Relaxed surfaces of TiAlAg (P2/m)

Miller indices refer to the conventional cell with roughly a = 5.0 Å, b = 2.8 Å, c = 14.0 Å, beta = 90.3°. A slab's termination, or an adsorbate's site, needn't be the most stable one. Unless it was free, the lattice is the bulk crystal's, which may come from another functional.

A (001) slab (8 Ag, 8 Al and 8 Ti atoms), relaxed in RPBE:
24
Lattice="2.8901 0 0 0 5.0548 0 0 0 40.6269" pbc="T T F"
Ag 1.445 3.094 7.274
Ag 0 0.581 7.527
Ti 0 2.471 9.746
Al 1.445 4.983 9.79
Al 1.445 1.553 12.044
Ti 0 4.078 12.055
Ti 0 0.613 14.38
Al 1.445 3.152 14.379
Ti 0 2.264 16.638
Al 1.445 4.803 16.717
Ag 0 3.975 19.012
Ag 1.445 1.439 19.091
Ag 1.445 3.098 21.536
Ag 0 0.562 21.615
Al 1.445 4.788 23.91
Ti 0 2.272 23.989
Al 1.445 1.384 26.247
Ti 0 3.923 26.247
Ti 0 0.458 28.572
Al 1.445 2.983 28.583
Al 1.445 4.608 30.837
Ti 0 2.065 30.88
Ag 0 3.955 33.1
Ag 1.445 1.442 33.353

A (001) slab with O added as an adsorbate (32 Ag, 32 Al, 1 O and 32 Ti atoms), relaxed in RPBE with the first 48 atoms held:
97
Lattice="5.7803 5.0548 0 -5.7803 5.0548 0 0 0 40.6269" pbc="T T F"
Ag -1.445 3.094 6.024
Ag 1.445 3.094 6.024
Ag -1.445 8.149 6.024
Ag 1.445 8.149 6.024
Ag 0 0.581 6.277
Ag -2.89 5.636 6.277
Ag 0 5.636 6.277
Ag 2.89 5.636 6.277
Ti 0 2.471 8.496
Al -4.335 4.983 8.54
Al -1.445 4.983 8.54
Al 1.445 4.983 8.54
Al 4.335 4.983 8.54
Ti -2.89 7.526 8.496
Ti 0 7.526 8.496
Ti 2.89 7.526 8.496
Al -1.445 1.553 10.794
Al 1.445 1.553 10.794
Ti -2.89 4.078 10.805
Ti 0 4.078 10.805
Ti 2.89 4.078 10.805
Al -1.445 6.608 10.794
Al 1.445 6.608 10.794
Ti 0 9.133 10.805
Ti 0 0.613 13.13
Al -1.445 3.152 13.129
Al 1.445 3.152 13.129
Ti -2.89 5.668 13.13
Ti 0 5.668 13.13
Ti 2.89 5.668 13.13
Al -1.445 8.207 13.129
Al 1.445 8.207 13.129
Ti 0 2.264 15.388
Ti -2.89 7.319 15.388
Ti 0 7.319 15.388
Ti 2.89 7.319 15.388
Al -4.335 4.803 15.467
Al -1.445 4.803 15.467
Al 1.445 4.803 15.467
Al 4.335 4.803 15.467
Ag -1.445 1.439 17.841
Ag 1.445 1.439 17.841
Ag -2.89 3.975 17.762
Ag 0 3.975 17.762
Ag 2.89 3.975 17.762
Ag -1.445 6.493 17.841
Ag 1.445 6.493 17.841
Ag 0 9.029 17.762
Ag -1.445 3.104 20.285
Ag 1.445 3.104 20.285
Ag -1.445 8.159 20.284
Ag 1.445 8.159 20.284
Ag 0 0.566 20.364
Ag -2.89 5.621 20.365
Ag 0 5.621 20.364
Ag 2.89 5.621 20.365
Ti 0 2.278 22.738
Al -4.334 4.796 22.66
Al -1.444 4.795 22.663
Al 1.444 4.795 22.663
Al 4.334 4.796 22.66
Ti -2.89 7.336 22.734
Ti 0 7.336 22.734
Ti 2.89 7.336 22.734
Al -1.448 1.392 24.997
Al 1.448 1.392 24.997
Ti -2.89 3.924 24.999
Ti 0 3.927 25.003
Ti 2.89 3.924 24.999
Al -1.441 6.446 24.998
Al 1.441 6.446 24.998
Ti 0 8.987 24.992
Ti 0 0.478 27.324
Al -1.445 3.002 27.335
Al 1.445 3.002 27.335
Ti -2.889 5.517 27.323
Ti 0 5.514 27.343
Ti 2.889 5.517 27.323
Al -1.441 8.055 27.324
Al 1.441 8.055 27.324
Ti 0 2.119 29.617
Al -4.335 4.643 29.592
Al -1.442 4.638 29.636
Al 1.442 4.638 29.636
Al 4.335 4.643 29.592
Ti -2.88 7.155 29.612
Ti 0 7.158 29.602
Ti 2.88 7.155 29.612
Ag 0 8.961 31.829
Ag -2.896 3.862 31.852
Ag 2.896 3.862 31.852
Ag -1.453 1.361 32.031
Ag 1.453 1.361 32.031
Ag 0 3.832 31.962
Ag -1.451 6.423 32.081
Ag 1.451 6.423 32.081
O 0 5.501 33.412

A (001) slab with O added as an adsorbate (32 Ag, 32 Al, 1 O and 32 Ti atoms), relaxed in RPBE with the first 48 atoms held:
97
Lattice="5.7803 5.0548 0 -5.7803 5.0548 0 0 0 40.6269" pbc="T T F"
Ag -1.445 3.094 6.024
Ag 1.445 3.094 6.024
Ag -1.445 8.149 6.024
Ag 1.445 8.149 6.024
Ag 0 0.581 6.277
Ag -2.89 5.636 6.277
Ag 0 5.636 6.277
Ag 2.89 5.636 6.277
Ti 0 2.471 8.496
Al -4.335 4.983 8.54
Al -1.445 4.983 8.54
Al 1.445 4.983 8.54
Al 4.335 4.983 8.54
Ti -2.89 7.526 8.496
Ti 0 7.526 8.496
Ti 2.89 7.526 8.496
Al -1.445 1.553 10.794
Al 1.445 1.553 10.794
Ti -2.89 4.078 10.805
Ti 0 4.078 10.805
Ti 2.89 4.078 10.805
Al -1.445 6.608 10.794
Al 1.445 6.608 10.794
Ti 0 9.133 10.805
Ti 0 0.613 13.13
Al -1.445 3.152 13.129
Al 1.445 3.152 13.129
Ti -2.89 5.668 13.13
Ti 0 5.668 13.13
Ti 2.89 5.668 13.13
Al -1.445 8.207 13.129
Al 1.445 8.207 13.129
Ti 0 2.264 15.388
Ti -2.89 7.319 15.388
Ti 0 7.319 15.388
Ti 2.89 7.319 15.388
Al -4.335 4.803 15.467
Al -1.445 4.803 15.467
Al 1.445 4.803 15.467
Al 4.335 4.803 15.467
Ag -1.445 1.439 17.841
Ag 1.445 1.439 17.841
Ag -2.89 3.975 17.762
Ag 0 3.975 17.762
Ag 2.89 3.975 17.762
Ag -1.445 6.493 17.841
Ag 1.445 6.493 17.841
Ag 0 9.029 17.762
Ag -1.445 3.1 20.286
Ag 1.445 3.1 20.287
Ag -1.445 8.155 20.286
Ag 1.445 8.155 20.286
Ag 0 0.563 20.365
Ag -2.89 5.618 20.365
Ag 0 5.618 20.367
Ag 2.89 5.618 20.367
Ti -0.001 2.275 22.737
Al -4.335 4.789 22.661
Al -1.445 4.789 22.664
Al 1.445 4.789 22.666
Al 4.335 4.789 22.664
Ti -2.889 7.33 22.737
Ti 0.002 7.329 22.739
Ti 2.888 7.329 22.739
Al -1.445 1.383 25.001
Al 1.445 1.385 24.998
Ti -2.891 3.922 24.999
Ti -0.002 3.919 25.002
Ti 2.892 3.919 25.002
Al -1.445 6.438 25.001
Al 1.445 6.437 25.005
Ti 0.001 8.977 24.999
Ti 0.003 0.453 27.33
Al -1.451 2.991 27.334
Al 1.445 2.995 27.314
Ti -2.893 5.508 27.33
Ti -0.004 5.506 27.342
Ti 2.894 5.506 27.342
Al -1.439 8.045 27.334
Al 1.445 8.041 27.33
Ti 0.027 2.106 29.586
Al -4.335 4.602 29.643
Al -1.474 4.619 29.647
Al 1.445 4.635 29.602
Al 4.364 4.619 29.647
Ti -0.011 7.147 29.609
Ti 2.901 7.147 29.609
Ti -2.917 7.161 29.586
Ag 0.017 3.805 31.865
Ag 2.873 3.805 31.865
Ag -1.445 1.293 31.996
Ag 1.445 1.27 32.013
Ag -2.857 3.792 31.995
Ag -1.445 6.348 31.996
Ag 1.445 6.344 32.025
Ag -0.033 8.847 31.995
O -4.335 4.647 33.414
